Relaxed structures from a DFT study of C on S's site in free-standing monolayer GaS

They can include metastable forms and reference structures, such as a clean host or a free molecule. Learned potentials proposed many of the starting structures, and made any amorphous part.

A slab (CGa72S71, charge +2), relaxed in rev-vdW-DF2:
144
Lattice="21.6599 0 0 -10.83 18.7581 0 0 0 21" pbc="T T F"
S 0.072 1.936 7.719
S 17.794 1.971 7.835
S 8.975 17.562 7.86
S -8.913 17.614 8.033
S 5.314 17.625 8.041
S 10.85 14.515 8.143
S 14.36 2.094 8.153
Ga 19.778 2.868 8.162
S 16.264 5.287 8.243
S -7.169 14.528 8.232
S 3.558 14.511 8.225
S 7.181 14.499 8.159
S 1.748 17.689 8.211
S 10.758 2.09 8.281
S 8.976 5.205 8.343
S 12.608 5.225 8.279
S 10.816 8.324 8.302
S 14.451 8.341 8.321
S -5.382 11.409 8.318
S 5.376 11.384 8.302
S 9.011 11.413 8.255
S 12.65 11.429 8.261
S -0.024 14.539 8.293
S -3.596 14.551 8.293
S -5.4 17.713 8.251
S -1.839 17.71 8.296
S 7.107 2.096 8.371
S 5.346 5.184 8.424
S -3.556 8.253 8.402
S 7.181 8.298 8.354
S -1.799 11.382 8.385
S 1.774 11.373 8.362
S -0.038 8.212 8.46
S 3.548 8.23 8.459
S 3.381 2.122 8.632
S 1.702 5.057 8.675
Ga 10.8 18.523 8.946
Ga 7.195 18.588 9.002
Ga 16.15 3.159 9.202
Ga 5.383 15.577 9.237
Ga 9.014 15.563 9.162
Ga 12.651 15.578 9.229
Ga 3.582 18.733 9.223
Ga 12.584 3.125 9.337
Ga 7.204 12.458 9.336
Ga 10.828 12.472 9.317
Ga 1.789 15.608 9.334
Ga -7.235 18.653 9.349
Ga 8.971 3.119 9.423
S -1.834 4.751 9.412
Ga 10.803 6.255 9.403
Ga 14.394 6.263 9.385
Ga 9.012 9.364 9.4
Ga 12.619 9.377 9.393
Ga 16.252 9.359 9.442
Ga -3.606 12.486 9.423
Ga -0.005 12.483 9.439
Ga 3.596 12.466 9.392
Ga 14.449 12.471 9.368
Ga -5.403 15.616 9.351
Ga -1.809 15.617 9.387
Ga -3.633 18.743 9.411
Ga -0.021 18.748 9.356
Ga 1.32 2.887 9.514
Ga 5.352 3.131 9.544
Ga 7.198 6.24 9.473
Ga -1.807 9.344 9.545
Ga 1.782 9.342 9.527
Ga 5.396 9.343 9.461
Ga 3.614 6.186 9.609
Ga 17.832 6.3 9.633
Ga 0.14 6.323 9.783
Ga 0.109 0.316 11.327
C 0.348 2.422 11.302
Ga 18.144 0.022 11.442
Ga -1.415 3.385 11.558
Ga 9.088 15.746 11.626
Ga 14.491 0.018 11.68
Ga 16.304 3.193 11.654
Ga -9.051 15.704 11.692
Ga 5.462 15.685 11.696
Ga 10.86 0.007 11.815
Ga 12.673 3.133 11.799
Ga -7.239 12.54 11.828
Ga 10.832 12.541 11.778
Ga 7.255 12.56 11.796
Ga -5.411 15.649 11.818
Ga -1.792 15.646 11.848
Ga 1.837 15.658 11.796
Ga -7.2 18.698 11.8
Ga 9.048 3.127 11.887
Ga 7.254 6.277 11.939
Ga 10.838 6.266 11.864
Ga 14.435 6.26 11.857
Ga -5.42 9.406 11.913
Ga 5.447 9.422 11.922
Ga 9.039 9.409 11.862
Ga 12.625 9.404 11.854
Ga -3.616 12.533 11.882
Ga 0.019 12.542 11.898
Ga 3.648 12.554 11.851
Ga -3.603 18.756 11.874
Ga 5.478 3.184 11.989
Ga -1.801 9.416 12.012
Ga 1.822 9.433 11.996
Ga 3.692 6.279 12.068
Ga 18.008 6.314 12.077
Ga 0.063 6.397 12.223
S 18.364 2.21 12.316
Ga 1.736 3.138 12.476
S 9.173 17.961 12.534
S 5.561 17.831 12.689
S -9.171 17.873 12.69
S 14.569 2.091 12.785
S 7.298 14.718 12.777
S 10.818 14.679 12.789
S 10.892 2.084 12.921
S 12.651 5.197 12.928
S 5.463 11.54 12.948
S 9.043 11.521 12.907
S 12.617 11.507 12.916
S -3.617 14.624 12.943
S 0.039 14.642 12.94
S -7.275 14.667 12.858
S 3.685 14.675 12.87
S -1.771 17.731 12.935
S 1.892 17.758 12.852
S 3.632 2.03 13.002
S 7.256 2.068 13.014
S 16.218 5.14 12.969
S -1.759 5.179 13.018
S 9.062 5.211 12.987
S 14.43 8.338 12.955
S 7.253 8.374 13
S 10.838 8.353 12.955
S -5.441 11.507 12.962
S -1.805 11.527 13.012
S 1.849 11.544 13.002
S -5.425 17.715 12.958
S 5.485 5.231 13.128
S -3.627 8.39 13.11
S 3.643 8.392 13.075
S 0.02 8.473 13.209
S 1.858 5.273 13.281

A slab (CGa72S71, charge +1, net moment 1 μB), relaxed in rev-vdW-DF2:
144
Lattice="21.6599 0 0 -10.83 18.7581 0 0 0 21" pbc="T T F"
S -0.073 1.999 7.902
S 8.948 17.593 7.908
S 17.92 2.046 8.039
S -8.938 17.653 8.048
S 10.838 14.543 8.147
S 5.337 17.662 8.078
S 14.363 2.082 8.152
S 12.596 5.214 8.233
S 16.213 5.242 8.164
S -1.798 5.294 8.231
S 14.431 8.345 8.231
S -3.607 8.36 8.232
S 9.009 11.424 8.225
S 12.638 11.445 8.219
S -5.409 11.456 8.236
S 3.575 14.544 8.207
S 7.184 14.519 8.162
S -7.19 14.561 8.207
S -3.604 14.584 8.242
S -0.016 14.573 8.245
S -5.411 17.726 8.244
S 1.758 17.702 8.206
S 7.113 2.096 8.348
S 10.762 2.088 8.26
S 8.975 5.201 8.307
S 0.015 8.32 8.278
S 7.186 8.297 8.309
S 10.808 8.323 8.256
S -1.799 11.45 8.262
S 1.798 11.42 8.285
S 5.384 11.397 8.264
S -1.838 17.724 8.269
S 5.352 5.175 8.378
S 3.566 8.233 8.372
S 3.401 2.113 8.606
S 1.736 5.005 8.626
Ga 19.779 3.073 8.891
Ga 10.769 18.589 8.971
Ga 7.198 18.656 9.078
Ga 16.168 3.136 9.194
Ga 5.393 15.604 9.241
Ga 9.006 15.599 9.178
Ga 12.638 15.616 9.224
Ga 3.588 18.742 9.239
Ga 12.593 3.125 9.311
Ga 14.409 6.261 9.304
Ga 17.995 6.278 9.288
Ga 12.622 9.376 9.33
Ga 16.236 9.385 9.331
Ga -3.612 12.502 9.338
Ga 3.603 12.485 9.347
Ga 7.204 12.468 9.312
Ga 10.823 12.485 9.289
Ga 14.439 12.493 9.317
Ga -5.412 15.626 9.322
Ga -1.81 15.627 9.345
Ga 1.795 15.62 9.312
Ga -0.02 18.753 9.338
Ga 8.974 3.12 9.392
Ga 7.189 6.235 9.427
Ga 10.806 6.25 9.358
Ga -0.008 6.297 9.438
Ga 5.39 9.34 9.402
Ga -1.801 9.376 9.357
Ga 1.793 9.363 9.416
Ga 9.011 9.365 9.357
Ga -0.002 12.499 9.356
Ga -7.245 18.668 9.351
Ga -3.634 18.748 9.389
Ga 1.34 2.833 9.548
Ga 5.347 3.129 9.514
Ga 3.59 6.183 9.532
Ga 0.141 0.229 11.365
C 0.415 2.308 11.378
Ga -1.454 3.129 11.456
Ga 7.296 18.733 11.53
Ga 16.305 3.151 11.65
Ga 9.085 15.737 11.642
Ga 14.486 0.007 11.698
Ga 18.049 6.248 11.744
Ga 10.835 12.529 11.749
Ga -9.039 15.685 11.69
Ga 5.448 15.662 11.702
Ga 10.857 0.001 11.796
Ga 12.678 3.128 11.772
Ga 10.847 6.259 11.818
Ga 14.446 6.256 11.765
Ga -5.412 9.38 11.793
Ga -1.798 9.392 11.822
Ga 9.039 9.401 11.817
Ga 12.638 9.39 11.791
Ga -7.227 12.52 11.777
Ga -3.611 12.511 11.797
Ga 0.01 12.52 11.817
Ga 3.633 12.532 11.806
Ga 7.25 12.549 11.77
Ga -5.407 15.634 11.787
Ga -1.793 15.634 11.805
Ga 1.829 15.644 11.773
Ga -7.199 18.696 11.808
Ga 9.052 3.125 11.854
Ga 0.01 6.336 11.885
Ga 7.249 6.271 11.892
Ga 1.811 9.403 11.88
Ga 5.435 9.411 11.863
Ga -3.599 18.751 11.851
Ga 5.478 3.178 11.958
Ga 3.691 6.284 11.979
S 18.299 2.12 12.456
Ga 1.758 3.118 12.502
S 9.178 17.91 12.603
S -1.767 5.087 12.721
S -9.132 17.82 12.737
S 5.518 17.777 12.739
S 14.548 2.087 12.795
S 16.275 5.18 12.82
S -7.256 14.633 12.833
S 7.289 14.688 12.778
S 10.827 14.65 12.78
S 1.871 17.738 12.845
S 10.89 2.082 12.895
S 9.064 5.213 12.945
S 12.67 5.204 12.878
S -3.599 8.304 12.879
S 10.847 8.348 12.902
S 14.448 8.33 12.875
S 7.247 8.37 12.948
S -5.421 11.469 12.88
S -1.807 11.476 12.901
S 1.824 11.504 12.923
S 5.451 11.522 12.904
S 9.044 11.505 12.875
S 12.629 11.486 12.866
S -3.609 14.593 12.89
S 0.026 14.61 12.89
S 3.662 14.639 12.851
S -5.408 17.695 12.936
S -1.773 17.715 12.908
S 3.676 2.023 13.026
S 7.265 2.067 12.984
S -0.011 8.383 12.994
S 3.627 8.39 13
S 5.472 5.237 13.078
S 1.805 5.312 13.098

A slab (CGa72S71), relaxed in rev-vdW-DF2:
144
Lattice="21.6599 0 0 -10.83 18.7581 0 0 0 21" pbc="T T F"
S -0.109 2.021 7.931
S 17.918 2.061 7.928
S 8.939 17.614 7.927
S 16.218 5.231 8.149
S -1.807 5.307 8.061
S 10.834 14.556 8.148
S -8.942 17.667 8.06
S 5.349 17.678 8.095
S 14.367 2.085 8.156
S 12.595 5.213 8.221
S 10.806 8.323 8.249
S 14.428 8.344 8.212
S -3.615 8.366 8.209
S 9.007 11.428 8.22
S 12.635 11.449 8.212
S -5.413 11.464 8.221
S -1.802 11.462 8.239
S 7.184 14.526 8.156
S -7.197 14.571 8.207
S -3.61 14.592 8.238
S -0.017 14.579 8.238
S 3.577 14.552 8.2
S 1.756 17.706 8.2
S 10.759 2.089 8.258
S 8.97 5.2 8.305
S 0.014 8.324 8.257
S 7.183 8.295 8.305
S 1.798 11.425 8.27
S 5.383 11.4 8.258
S -5.419 17.734 8.255
S -1.842 17.728 8.269
S 7.105 2.098 8.356
S 5.343 5.17 8.383
S 3.564 8.231 8.357
S 3.381 2.121 8.626
S 1.722 4.994 8.628
Ga 19.709 3.128 8.984
Ga 10.758 18.631 8.984
Ga 7.202 18.748 9.078
Ga 16.225 3.109 9.179
Ga -3.609 6.248 9.229
Ga -9.029 15.635 9.228
Ga 5.398 15.619 9.237
Ga 9.001 15.624 9.179
Ga 3.59 18.75 9.237
Ga 12.602 3.124 9.304
Ga 10.811 6.246 9.349
Ga 14.428 6.25 9.282
Ga -1.805 9.376 9.324
Ga 9.009 9.366 9.348
Ga 12.627 9.374 9.316
Ga 16.238 9.382 9.309
Ga -3.613 12.503 9.322
Ga -0.005 12.499 9.34
Ga 3.599 12.491 9.335
Ga 7.202 12.478 9.304
Ga 10.822 12.497 9.282
Ga 14.439 12.499 9.308
Ga -5.418 15.633 9.323
Ga -1.813 15.631 9.339
Ga 1.796 15.626 9.305
Ga -0.018 18.755 9.335
Ga 8.971 3.118 9.391
Ga 7.179 6.229 9.424
Ga -0.084 6.257 9.37
Ga 5.38 9.337 9.392
Ga 1.785 9.357 9.396
Ga -7.257 18.684 9.368
Ga -3.639 18.751 9.394
Ga 5.325 3.123 9.522
Ga 3.562 6.177 9.524
Ga 1.284 2.825 9.59
Ga 0.14 0.248 11.386
C 0.383 2.305 11.435
Ga -1.52 3.124 11.387
Ga 18.13 0.046 11.543
Ga 16.377 3.114 11.64
Ga 9.081 15.753 11.64
Ga 14.489 0.011 11.695
Ga -3.563 6.209 11.695
Ga 14.468 6.243 11.741
Ga 10.835 12.535 11.74
Ga -9.039 15.694 11.694
Ga 5.449 15.668 11.694
Ga 10.861 0.001 11.793
Ga 12.691 3.125 11.762
Ga -0.04 6.294 11.828
Ga 10.854 6.254 11.808
Ga -5.406 9.37 11.767
Ga -1.8 9.384 11.788
Ga 9.039 9.399 11.808
Ga 12.645 9.385 11.776
Ga -7.223 12.518 11.766
Ga -3.61 12.506 11.782
Ga 0.007 12.515 11.8
Ga 3.627 12.532 11.793
Ga 7.248 12.555 11.762
Ga -5.408 15.634 11.786
Ga -1.793 15.633 11.799
Ga 1.83 15.646 11.765
Ga -7.204 18.703 11.826
Ga 9.055 3.122 11.851
Ga 7.242 6.265 11.887
Ga 1.803 9.392 11.856
Ga 5.426 9.408 11.852
Ga -3.6 18.75 11.854
Ga 5.468 3.17 11.966
Ga 3.674 6.277 11.967
Ga 1.744 3.092 12.521
S 18.287 2.112 12.603
S 9.168 17.907 12.604
S 5.517 17.775 12.723
S 14.555 2.093 12.774
S -1.776 5.075 12.757
S 16.293 5.176 12.777
S -3.596 8.29 12.831
S -7.254 14.625 12.83
S 3.659 14.635 12.842
S 10.824 14.649 12.776
S 7.286 14.686 12.774
S 1.869 17.735 12.842
S -9.127 17.808 12.755
S 10.896 2.083 12.889
S 9.066 5.214 12.937
S 12.679 5.205 12.863
S 10.849 8.348 12.887
S 14.454 8.323 12.853
S -0.017 8.362 12.943
S 7.244 8.371 12.937
S -5.418 11.462 12.863
S -1.807 11.468 12.881
S 1.819 11.496 12.905
S 5.447 11.521 12.89
S 9.043 11.504 12.863
S 12.63 11.483 12.852
S -3.607 14.586 12.88
S 0.026 14.605 12.878
S -5.402 17.689 12.941
S -1.769 17.712 12.904
S 7.272 2.067 12.985
S 3.621 8.39 12.987
S 3.69 2.02 13.056
S 5.466 5.239 13.073
S 1.789 5.312 13.057

A slab (CGa72S71, charge -1, net moment 1 μB), relaxed in rev-vdW-DF2:
144
Lattice="21.6599 0 0 -10.83 18.7581 0 0 0 21" pbc="T T F"
S 0 2.084 8.196
S 3.61 2.08 8.163
S 7.219 2.085 8.19
S 10.83 2.085 8.189
S 14.441 2.085 8.19
S 18.051 2.079 8.167
S -1.8 5.212 8.167
S 1.801 5.212 8.166
S 5.409 5.207 8.189
S 9.023 5.21 8.19
S 12.637 5.21 8.19
S 16.252 5.207 8.19
S -3.609 8.336 8.189
S 0 8.338 8.185
S 3.61 8.336 8.189
S 7.218 8.336 8.19
S 10.83 8.337 8.191
S 14.441 8.335 8.19
S -5.415 11.463 8.189
S -1.805 11.464 8.186
S 1.805 11.464 8.186
S 5.415 11.463 8.189
S 9.025 11.465 8.19
S 12.634 11.465 8.19
S -7.221 14.59 8.189
S -3.609 14.589 8.186
S 0 14.59 8.187
S 3.609 14.589 8.186
S 7.221 14.591 8.19
S 10.83 14.597 8.19
S -9.022 17.72 8.169
S -5.414 17.716 8.187
S -1.804 17.715 8.185
S 1.804 17.716 8.186
S 5.414 17.716 8.186
S 9.021 17.719 8.165
Ga -0.002 0.002 9.333
Ga 3.595 0.011 9.273
Ga 7.215 -0.001 9.277
Ga 10.83 -0.001 9.277
Ga 14.445 0 9.277
Ga 18.065 0.008 9.274
Ga -1.803 3.125 9.334
Ga 1.807 3.126 9.33
Ga 5.388 3.112 9.275
Ga 9.02 3.123 9.28
Ga 12.64 3.123 9.28
Ga 16.272 3.112 9.275
Ga -3.584 6.237 9.276
Ga 0 6.236 9.273
Ga 3.585 6.238 9.274
Ga 7.208 6.246 9.278
Ga 10.83 6.249 9.279
Ga 14.452 6.246 9.278
Ga -5.409 9.376 9.28
Ga -1.801 9.374 9.277
Ga 1.802 9.374 9.276
Ga 5.409 9.376 9.28
Ga 9.022 9.381 9.279
Ga 12.638 9.38 9.279
Ga -7.219 12.512 9.28
Ga -3.609 12.506 9.277
Ga 0 12.504 9.277
Ga 3.609 12.506 9.277
Ga 7.219 12.512 9.28
Ga 10.83 12.519 9.278
Ga -5.417 15.637 9.277
Ga -1.806 15.633 9.277
Ga 1.807 15.633 9.277
Ga 5.417 15.637 9.277
Ga -9.025 15.661 9.276
Ga 9.026 15.663 9.276
Ga 3.589 0.014 11.74
Ga 7.212 0.001 11.736
Ga 10.83 -0.001 11.737
Ga 14.448 0.001 11.736
Ga 18.072 0.011 11.741
Ga 5.367 3.112 11.736
Ga 9.015 3.122 11.738
Ga 12.645 3.122 11.738
Ga 16.293 3.112 11.736
Ga -3.574 6.219 11.736
Ga 0 6.229 11.74
Ga 3.575 6.219 11.735
Ga 7.206 6.244 11.737
Ga 10.83 6.249 11.739
Ga 14.454 6.244 11.737
Ga -5.406 9.373 11.738
Ga -1.802 9.372 11.736
Ga 1.802 9.371 11.735
Ga 5.406 9.373 11.738
Ga 9.022 9.381 11.739
Ga 12.638 9.381 11.739
Ga -7.221 12.516 11.738
Ga -3.61 12.506 11.737
Ga 0 12.503 11.737
Ga 3.61 12.506 11.737
Ga 7.221 12.516 11.738
Ga 10.83 12.522 11.737
Ga -5.42 15.638 11.736
Ga -1.807 15.633 11.737
Ga 1.808 15.633 11.737
Ga 5.42 15.638 11.736
Ga -9.036 15.678 11.736
Ga 9.037 15.681 11.736
Ga -0.001 0.189 11.817
Ga -1.64 3.03 11.817
Ga 1.641 3.03 11.812
C 0 2.084 12.307
S 3.584 2.081 12.837
S 7.207 2.085 12.821
S 10.83 2.084 12.826
S 14.453 2.086 12.821
S 18.076 2.079 12.835
S -1.789 5.19 12.835
S 1.789 5.19 12.833
S 5.404 5.204 12.822
S 9.021 5.21 12.827
S 12.638 5.21 12.827
S 16.256 5.204 12.823
S -3.605 8.326 12.821
S 0 8.335 12.823
S 3.605 8.325 12.82
S 7.217 8.334 12.827
S 10.83 8.337 12.827
S 14.443 8.334 12.827
S -5.415 11.463 12.826
S -1.805 11.463 12.826
S 1.805 11.462 12.826
S 5.415 11.463 12.826
S 9.026 11.467 12.827
S 12.634 11.467 12.827
S -7.227 14.6 12.822
S -3.611 14.59 12.827
S 0 14.59 12.825
S 3.611 14.59 12.827
S 7.228 14.6 12.821
S 10.83 14.603 12.823
S -9.034 17.74 12.833
S -5.417 17.717 12.822
S -1.806 17.716 12.827
S 1.806 17.717 12.827
S 5.416 17.717 12.823
S 9.034 17.74 12.837

A slab (CGa72S71, charge -2), relaxed in rev-vdW-DF2:
144
Lattice="21.6599 0 0 -10.83 18.7581 0 0 0 21" pbc="T T F"
S 3.607 2.07 8.145
S 18.054 2.07 8.149
S -1.791 5.214 8.147
S 1.791 5.215 8.147
S -9.015 17.726 8.147
S 9.014 17.726 8.146
S 7.22 2.083 8.173
S 10.83 2.084 8.173
S 14.441 2.083 8.173
S 5.401 5.202 8.18
S 9.022 5.209 8.174
S 12.638 5.209 8.174
S 16.259 5.203 8.179
S -3.609 8.337 8.173
S 0 8.341 8.178
S 3.609 8.337 8.173
S 7.217 8.334 8.174
S 10.83 8.337 8.175
S 14.443 8.335 8.174
S -5.415 11.463 8.173
S -1.805 11.466 8.17
S 1.805 11.466 8.17
S 5.415 11.464 8.172
S 9.026 11.467 8.173
S 12.635 11.467 8.174
S -7.219 14.59 8.173
S -3.608 14.588 8.17
S 0 14.59 8.173
S 3.608 14.588 8.169
S 7.219 14.591 8.173
S 10.83 14.606 8.179
S -5.411 17.714 8.178
S -1.803 17.714 8.169
S 1.803 17.714 8.169
S 5.411 17.714 8.18
S 0.001 2.084 8.268
Ga 3.585 0.015 9.266
Ga 7.212 -0.001 9.263
Ga 14.447 0 9.263
Ga 18.076 0.014 9.269
Ga 5.37 3.097 9.26
Ga 9.016 3.119 9.263
Ga 12.645 3.119 9.263
Ga 16.291 3.098 9.261
Ga -3.562 6.228 9.26
Ga 0 6.224 9.268
Ga 3.563 6.228 9.261
Ga 7.199 6.24 9.262
Ga 10.83 6.247 9.262
Ga 14.461 6.24 9.262
Ga -5.404 9.374 9.263
Ga -1.801 9.373 9.263
Ga 1.801 9.373 9.263
Ga 5.404 9.375 9.263
Ga 9.02 9.382 9.262
Ga 12.64 9.382 9.262
Ga -7.218 12.517 9.263
Ga -3.608 12.506 9.261
Ga 0 12.502 9.261
Ga 3.609 12.506 9.261
Ga 7.219 12.517 9.262
Ga 10.83 12.53 9.261
Ga -5.418 15.639 9.263
Ga -1.808 15.633 9.261
Ga 1.808 15.633 9.261
Ga 5.418 15.638 9.263
Ga -9.022 15.685 9.26
Ga 9.023 15.686 9.26
Ga 0 18.756 9.261
Ga 1.82 3.134 9.409
Ga 19.845 3.133 9.41
Ga 10.829 18.744 9.41
Ga 3.577 0.02 11.741
Ga 7.21 0.001 11.721
Ga 10.83 -0.002 11.721
Ga 14.449 0.002 11.722
Ga 18.084 0.019 11.744
Ga 5.341 3.099 11.721
Ga 9.01 3.118 11.721
Ga 12.649 3.118 11.721
Ga 16.318 3.099 11.721
Ga -3.55 6.203 11.721
Ga 0 6.214 11.743
Ga 3.549 6.203 11.722
Ga 7.195 6.238 11.72
Ga 10.83 6.246 11.721
Ga 14.464 6.239 11.719
Ga -5.401 9.37 11.721
Ga -1.801 9.37 11.721
Ga 1.802 9.37 11.721
Ga 5.4 9.371 11.721
Ga 9.019 9.382 11.721
Ga 12.64 9.382 11.721
Ga -7.22 12.522 11.721
Ga -3.608 12.506 11.721
Ga 0 12.501 11.721
Ga 3.609 12.506 11.72
Ga 7.22 12.522 11.72
Ga 10.83 12.533 11.719
Ga -5.421 15.639 11.721
Ga -1.809 15.634 11.721
Ga 1.809 15.634 11.721
Ga 5.421 15.639 11.721
Ga -9.037 15.708 11.721
Ga 9.038 15.709 11.721
Ga -0.001 0.288 11.899
Ga -1.555 2.981 11.899
Ga 1.554 2.981 11.898
C 0 2.083 12.634
S 7.209 2.086 12.803
S 10.83 2.084 12.808
S 14.451 2.086 12.803
S 5.399 5.201 12.801
S 9.02 5.209 12.808
S 12.639 5.209 12.808
S 16.261 5.202 12.801
S -3.606 8.327 12.803
S 0 8.347 12.807
S 3.606 8.327 12.803
S 7.216 8.333 12.807
S 10.83 8.337 12.808
S 14.443 8.334 12.808
S -5.415 11.463 12.808
S -1.806 11.465 12.811
S 1.806 11.465 12.81
S 5.415 11.463 12.807
S 9.026 11.468 12.807
S 12.634 11.468 12.807
S -7.227 14.598 12.803
S -3.609 14.588 12.811
S 0 14.59 12.808
S 3.608 14.588 12.811
S 7.227 14.598 12.803
S 10.83 14.608 12.8
S -5.407 17.711 12.806
S -1.803 17.716 12.811
S 1.802 17.715 12.811
S 5.406 17.711 12.807
S 3.6 2.069 12.853
S 18.06 2.069 12.854
S -1.787 5.209 12.853
S 1.787 5.209 12.853
S -9.017 17.732 12.851
S 9.017 17.731 12.855
